Relaxed surfaces of KSn2Nb3Ti6Pb3 (C2/m)

Miller indices refer to the conventional cell with roughly a = 9.7 Å, b = 6.1 Å, c = 22.2 Å, beta = 99.0°. A slab's termination, or an adsorbate's site, needn't be the most stable one. Unless it was free, the lattice is the bulk crystal's, which may come from another functional.

A (221) slab (10 K, 30 Nb, 30 Pb, 20 Sn and 60 Ti atoms), relaxed in r2SCAN+rVV10 with the first 94 atoms held:
150
Lattice="5.7281 0 0 2.1335 44.6164 0 0 0 32.1485" pbc="T T F"
Sn 2.015 0.005 12.015
Pb 6.853 34.755 12.027
Sn 1.564 19.794 12.501
Pb 4.587 29.659 12.489
Ti 5.421 42.094 12.534
Ti 4.367 19.782 12.552
Nb 2.436 42.084 12.624
Ti 5.031 4.689 12.844
Nb 3.312 26.968 12.784
Ti 6.095 26.998 12.84
Pb 2.133 4.868 12.898
Pb 4.448 12.316 12.868
Ti 3.316 2.136 13.427
Sn 1.599 24.467 13.401
Nb 0.313 2.146 13.54
Ti 4.402 24.439 13.456
K 4.142 33.131 13.463
Nb 5.981 39.459 13.52
K 2.152 8.474 13.598
Ti 1.892 17.166 13.604
Ti 2.977 39.468 13.634
Sn 4.695 17.137 13.659
Ti 5.927 14.606 14.221
Pb 1.846 29.289 14.192
Pb 4.161 36.736 14.162
Ti 6.991 36.915 14.216
Nb 2.981 14.636 14.276
Nb 5.991 44.137 14.437
Ti 1.927 21.823 14.508
Ti 3.006 44.127 14.527
Pb 1.707 11.945 14.571
Sn 4.73 21.811 14.559
Pb 5.168 6.849 15.033
Sn 4.279 41.6 15.045
Ti 6.003 19.284 15.078
Ti 7.081 41.588 15.096
Nb 3.018 19.274 15.168
Nb 3.894 4.158 15.328
Ti 0.948 4.188 15.384
Ti 2.018 26.495 15.388
Pb 4.848 26.675 15.442
Pb 7.163 34.122 15.412
Sn 2.18 1.657 15.945
Ti 4.983 1.629 16
K 4.724 10.321 16.007
Ti 6.031 23.943 15.971
Nb 0.834 16.649 16.064
Nb 3.028 23.952 16.084
K 4.866 30.28 16.142
Ti 4.607 38.972 16.149
Ti 3.559 16.658 16.178
Sn 7.41 38.944 16.203
Pb 2.427 6.479 16.736
Pb 4.742 13.926 16.706
Ti 1.844 14.105 16.76
Ti 2.914 36.412 16.765
Nb 5.696 36.442 16.82
Nb 6.572 21.327 16.981
Ti 3.587 21.317 17.071
Pb 4.421 33.751 17.115
Ti 4.642 43.629 17.052
Sn 7.445 43.617 17.103
Ti 1.935 18.778 17.64
Sn 4.86 18.79 17.59
Pb 2.155 28.655 17.578
Ti 2.989 41.09 17.622
Nb 5.732 41.08 17.712
Ti 2.599 3.685 17.932
Ti 3.663 25.994 17.928
Nb 6.609 25.964 17.872
Pb 5.429 3.865 17.986
Pb 2.016 11.312 17.956
Ti 0.884 1.132 18.515
Ti 1.97 23.435 18.544
Sn 4.895 23.463 18.489
Nb 3.609 1.142 18.628
K 1.71 32.127 18.551
Nb 3.549 38.455 18.608
K 5.448 7.47 18.686
Sn 2.263 16.133 18.748
Ti 5.188 16.162 18.693
Ti 6.274 38.464 18.722
Ti 3.495 13.602 19.309
Pb 5.142 28.285 19.28
Pb 1.729 35.732 19.25
Ti 4.559 35.911 19.304
Nb 6.278 13.632 19.364
Nb 3.559 43.133 19.525
Sn 2.298 20.807 19.647
Ti 5.223 20.819 19.596
Ti 6.302 43.123 19.615
Pb 5.003 10.941 19.659
Pb 2.736 5.845 20.122
Sn 7.575 40.596 20.134
Pb 1.196 13.63 7.817
Sn 1.416 18.296 8.479
Ti 4.297 18.341 8.555
Pb 4.135 13.174 9.181
Ti 2.655 15.811 9.166
Nb 5.352 15.899 9.261
Sn 1.429 22.906 9.365
Ti 4.303 22.868 9.458
Ti 2.677 20.397 9.958
Nb 5.372 20.363 10.095
Pb 1.517 27.536 10.157
Ti 4.379 27.449 10.435
Pb 3.887 35.199 10.525
K 1.641 31.239 10.741
K 1.402 11.51 10.772
Ti 2.724 24.986 10.848
Nb 3.253 17.735 10.98
Nb 5.39 24.981 11.03
Sn 4.144 39.98 11.038
Ti 5.991 17.735 11.057
Ti 7.03 40.029 11.105
Pb 1.451 14.998 11.607
Ti 4.275 15.129 11.688
Ti 5.388 37.474 11.708
Nb 2.353 37.579 11.808
Ti 6.005 22.338 11.922
Nb 3.254 22.362 11.867
Ti 4.905 -0.003 12.034
Ti 4.685 40.603 20.114
Ti 3.585 18.263 20.227
Nb 1.509 3.022 20.341
Nb 6.336 18.238 20.281
Ti 4.202 3.127 20.44
Ti 5.315 25.472 20.461
Pb 2.411 25.603 20.541
Ti 2.56 0.571 21.043
Sn 5.446 0.621 21.11
Nb 4.2 15.62 21.119
Ti 3.599 22.865 21.092
Nb 6.337 22.865 21.168
Ti 1.137 15.614 21.3
K 2.22 9.361 21.407
K 2.46 29.091 21.377
Pb 5.703 5.401 21.624
Ti 5.211 13.152 21.714
Pb 2.345 13.064 21.992
Nb 4.218 20.238 22.053
Ti 1.185 20.203 22.191
Ti 5.287 17.732 22.691
Sn 2.433 17.695 22.783
Nb 4.238 24.701 22.887
Ti 1.207 24.79 22.982
Pb 5.455 27.427 22.967
Ti 5.293 22.26 23.594
Sn 2.445 22.304 23.669
Pb 2.666 26.97 24.331

A (31-1) slab (8 K, 24 Nb, 24 Pb, 16 Sn and 48 Ti atoms), relaxed in r2SCAN+rVV10:
120
Lattice="10.4084 0 0 -3.4723 21.8862 0 0 0 27.459" pbc="T T F"
Ti 4.331 18.814 7.911
Ti 7.786 1.292 8.016
Ti 7.837 5.858 8.265
Nb 5.74 16.604 8.486
Nb 5.732 20.917 8.562
Nb 9.165 3.576 8.727
K 5.194 9.747 9.12
Pb 8.862 8.481 9.212
K -1.484 12.302 9.223
Pb 5.225 13.714 9.231
Pb -1.751 15.963 9.24
Sn 1.75 18.475 9.174
Sn 5.182 1.306 9.267
Pb 5.154 6.008 9.252
Ti 7.032 18.497 9.282
Sn -1.756 20.836 9.306
Ti 0.027 1.298 9.384
Sn 1.711 3.641 9.409
Pb 1.679 8.353 9.396
Ti 0.043 5.926 9.522
Ti 3.414 16.204 9.497
Ti 3.261 20.848 9.611
Ti 6.711 3.609 9.719
Pb 2.074 13.677 9.834
Ti -0.742 18.462 10.608
Nb 4.572 18.472 10.588
Ti 2.691 1.267 10.677
Nb 8.004 1.252 10.691
Nb 8.037 5.92 10.81
Ti 2.716 5.955 10.769
Nb 0.787 16.158 10.905
Ti 6.079 16.059 10.991
Nb 0.751 20.802 11.032
Ti 6.107 20.778 11.1
Nb 4.188 3.624 11.198
Ti 9.566 3.61 11.263
Ti 2.01 18.4 12.02
Ti 5.46 1.201 12.105
Ti 5.462 5.928 12.202
Pb 3.707 8.461 12.192
Pb 7.216 8.468 12.167
Pb 7.103 13.523 12.192
Sn 7.217 18.379 12.189
Sn 0.249 1.227 12.285
K 0.276 9.844 12.295
Pb 3.575 15.858 12.339
Ti -1.591 16.013 12.268
Pb 0.305 6.157 12.361
Pb 0.15 13.498 12.351
Sn 3.612 20.741 12.39
Ti -1.573 20.767 12.356
Ti 1.861 3.574 12.455
Sn 7.05 3.561 12.497
K 3.825 12.101 12.454
Nb -0.354 18.335 13.29
Nb 3.076 1.183 13.429
Ti 4.752 18.387 13.49
Ti 8.19 1.185 13.589
Nb 3.074 5.886 13.584
Ti 8.213 5.897 13.625
Ti 1.101 15.997 13.834
Nb 6.24 16.007 13.875
Ti 1.124 20.709 13.87
Ti 4.562 3.506 13.969
Nb 6.238 20.711 14.03
Nb 9.668 3.558 14.169
K 5.489 9.792 15.005
Sn 2.264 18.333 14.962
Ti 7.453 18.319 15.004
Ti 0.479 1.127 15.103
Sn 5.702 1.153 15.069
Pb 5.739 6.036 15.12
Pb -1.244 8.395 15.108
Pb -1.4 15.736 15.098
Ti 0.497 5.881 15.191
K -1.371 12.049 15.164
Sn -1.344 20.667 15.174
Sn 2.097 3.514 15.27
Pb 2.211 8.37 15.267
Pb 2.098 13.425 15.292
Pb 5.607 13.432 15.267
Ti 3.852 15.965 15.257
Ti 7.304 3.494 15.439
Ti 3.854 20.692 15.354
Ti -0.252 18.283 16.195
Nb 5.126 18.27 16.261
Ti 3.207 1.116 16.359
Nb 8.563 1.092 16.427
Ti 3.235 5.834 16.468
Nb 8.527 5.735 16.553
Nb 1.277 15.974 16.649
Ti 6.598 15.938 16.69
Nb 1.31 20.641 16.768
Ti 6.623 20.626 16.782
Ti -0.352 3.431 16.851
Nb 4.742 3.421 16.871
Pb 7.24 8.216 17.624
Ti 2.603 18.284 17.74
Ti 6.053 1.045 17.848
Ti -1.137 15.967 17.936
Ti 5.9 5.689 17.962
Sn -2.805 18.252 18.05
Pb 7.635 13.541 18.063
Ti -1.121 20.596 18.075
Sn 0.662 1.057 18.153
Ti 2.282 3.396 18.177
Pb 0.656 5.93 18.219
Pb 4.089 8.179 18.228
K 0.39 9.591 18.236
Pb 0.452 13.412 18.247
Pb 4.16 15.886 18.207
Sn 4.132 20.587 18.192
Sn 7.564 3.418 18.285
K 4.12 12.146 18.339
Nb 0.149 18.318 18.732
Nb 3.582 0.976 18.897
Nb 3.574 5.289 18.973
Ti 1.477 16.035 19.194
Ti 1.528 20.601 19.443
Ti 4.983 3.08 19.548

A (11-1) slab (4 K, 12 Nb, 12 Pb, 8 Sn and 24 Ti atoms), relaxed in r2SCAN+rVV10 with the first 25 atoms held:
60
Lattice="5.7281 0 0 0.2828 22.1581 0 0 0 26.8454" pbc="T T F"
Pb 4.859 9.005 11.414
Nb 2.981 16.626 11.417
Ti 5.927 16.579 11.375
Nb 0.561 1.681 11.651
Ti 3.304 1.703 11.739
Sn 4.612 4.206 12.332
Ti 1.687 4.198 12.393
Nb 0.834 19.131 12.402
Ti 3.559 19.179 12.506
Pb 1.707 14.202 12.62
K 2.152 10.607 12.903
Ti 1.935 21.673 13.149
Sn 4.86 21.667 13.097
Ti 5.031 6.795 13.499
Pb 2.133 6.982 13.488
Pb 4.742 16.796 13.943
Ti 1.844 16.983 13.932
Sn 2.015 2.111 14.334
Ti 4.941 2.105 14.282
K 4.724 13.171 14.528
Pb 5.168 9.577 14.81
Ti 3.316 4.599 14.925
Nb 0.313 4.647 15.028
Ti 5.188 19.58 15.038
Sn 2.263 19.572 15.099
K 4.714 9.126 7.704
Pb 4.497 5.739 8.208
Ti 1.638 5.848 8.5
Sn 4.448 1.237 9.141
Ti 1.602 1.245 9.216
Pb 1.87 8.668 9.62
K 1.559 12.369 9.562
Ti 5.741 3.703 9.781
Nb 2.674 3.777 9.938
Sn 4.712 18.712 9.901
Ti 1.879 18.774 9.966
Ti 5.992 21.23 10.535
Nb 2.947 21.276 10.676
Pb 4.457 14.074 10.839
Nb 0.597 6.3 10.879
Ti 3.353 6.365 10.912
Nb 0.618 22.12 15.809
Ti 3.597 22.098 15.751
Nb 3.943 6.989 16.002
Ti 0.893 7.126 16.047
Pb 2.039 14.894 16.111
Pb 2.411 9.652 16.34
Ti 3.528 17.46 16.511
Nb 0.55 17.512 16.554
Nb 3.94 2.477 16.768
Ti 0.896 2.515 16.912
Ti 5.008 4.93 17.497
Sn 2.164 5.013 17.536
Nb 4.218 19.993 17.495
Ti 1.154 20.049 17.672
Pb 4.94 15.09 17.877
Ti 5.01 0.355 18.248
Sn 2.155 0.363 18.334
Ti 5.216 17.934 18.938
Pb 2.354 17.82 19.171

A (100) slab (6 K, 18 Nb, 18 Pb, 12 Sn and 36 Ti atoms), relaxed in r2SCAN+rVV10:
90
Lattice="6.145 0 0 0 22.1213 0 0 0 29.6359" pbc="T T F"
Pb 0 15.214 7.646
K 3.073 8.99 8.016
Nb 3.073 15.466 8.121
Sn 0 19.95 8.121
Ti 1.528 17.575 8.559
Ti 4.617 17.575 8.559
Nb 3.073 19.897 8.617
Pb 3.073 12.568 8.717
Sn 0 2.383 8.853
Ti 1.517 22.088 9.301
Ti 4.628 22.088 9.301
Nb 3.073 2.352 9.404
Pb 0 6.917 9.365
Ti 1.548 4.512 9.981
Ti 4.597 4.512 9.981
Ti 1.547 14.799 10.158
Ti 4.598 14.799 10.158
Pb 0 12.23 10.286
Nb 3.073 17.106 10.782
Ti 1.495 19.492 10.815
Ti 4.65 19.492 10.815
Pb 3.073 7.024 10.897
Sn 0 17.051 11.007
Nb 3.073 21.741 11.51
Ti 1.486 2.002 11.557
Ti 4.66 2.002 11.557
Sn 0 21.719 11.742
K 3.073 10.664 11.842
Nb 3.073 4.265 12.248
Pb 0 4.472 12.412
Pb 3.073 14.224 12.472
Nb 0 14.399 12.653
K 0 8.057 12.874
Sn 3.073 19.089 13.114
Ti 1.555 16.673 13.327
Ti 4.59 16.673 13.327
Nb 0 19.065 13.361
Pb 0 11.635 13.616
Sn 3.073 1.657 13.846
Ti 1.561 21.334 14.046
Ti 4.584 21.334 14.046
Nb 0 1.625 14.129
Pb 3.073 6.555 14.285
Ti 1.54 3.92 14.716
Ti 4.605 3.92 14.716
Ti 1.54 13.983 14.92
Ti 4.605 13.983 14.92
Pb 3.073 11.348 15.351
Nb 0 16.279 15.507
Ti 1.561 18.691 15.59
Ti 4.584 18.691 15.59
Sn 3.073 16.247 15.79
Pb 0 6.269 16.02
Ti 1.555 1.23 16.309
Ti 4.59 1.23 16.309
Nb 0 20.96 16.275
Sn 3.073 20.936 16.522
K 0 9.846 16.762
Nb 0 3.505 16.983
Pb 3.073 3.679 17.164
Pb 0 13.432 17.224
Nb 3.073 13.639 17.387
K 3.073 7.239 17.794
Sn 0 18.305 17.894
Ti 1.486 15.902 18.079
Ti 4.66 15.902 18.079
Nb 3.073 18.284 18.126
Sn 0 0.852 18.629
Pb 3.073 10.879 18.739
Ti 1.495 20.533 18.821
Ti 4.65 20.533 18.821
Nb 3.073 0.797 18.854
Pb 0 5.674 19.35
Ti 1.547 3.105 19.478
Ti 4.598 3.105 19.478
Ti 1.548 13.392 19.655
Ti 4.597 13.392 19.655
Nb 3.073 15.551 20.232
Pb 0 10.986 20.27
Ti 1.517 17.937 20.335
Ti 4.628 17.937 20.335
Sn 0 15.52 20.783
Pb 3.073 5.335 20.919
Nb 3.073 20.127 21.019
Ti 1.528 0.328 21.077
Ti 4.617 0.328 21.077
Nb 3.073 2.438 21.515
Sn 0 20.074 21.515
K 3.073 8.914 21.62
Pb 0 2.69 21.99
